Relaxed structures from a DFT study of gaseous Ni(CO)(PMe3); name: carbonyl(trimethylphosphine)nickel

They can include metastable forms and fragments. An ion may have rearranged or come apart. Learned potentials proposed many of the starting structures.

The neutral form of Ni(CO)(PMe3) (4 C, 9 H, 1 Ni, 1 O and 1 P atoms, singlet), relaxed in ωB97X-D3(BJ):
16
pbc="F F F"
Ni 1.211 -1.791 0.316
C 2.157 -3.225 0.523
O 2.784 -4.179 0.654
C -1.068 0.009 -1.475
P -0.005 0.017 0.007
C 0.913 1.581 -0.182
C -1.191 0.423 1.332
H -1.761 -0.843 -1.422
H -0.443 -0.117 -2.371
H -1.645 0.944 -1.563
H 1.518 1.76 0.718
H 0.231 2.432 -0.337
H 1.596 1.502 -1.04
H -1.761 1.335 1.097
H -0.647 0.568 2.277
H -1.888 -0.417 1.467

The cation of Ni(CO)(PMe3) (4 C, 9 H, 1 Ni, 1 O and 1 P atoms, charge +1, doublet), relaxed in ωB97X-D3(BJ):
16
pbc="F F F"
Ni 0.097 0.456 2.105
C 0.177 0.866 3.981
O 0.223 1.106 5.076
C -1.608 -0.688 -0.629
P -0.003 -0.025 -0.111
C 0.284 1.415 -1.172
C 1.215 -1.257 -0.637
H -2.403 0.041 -0.414
H -1.6 -0.901 -1.708
H -1.825 -1.617 -0.082
H -0.47 2.189 -0.969
H 1.281 1.835 -0.974
H 0.222 1.124 -2.231
H 1.119 -1.45 -1.716
H 2.232 -0.895 -0.428
H 1.059 -2.199 -0.091
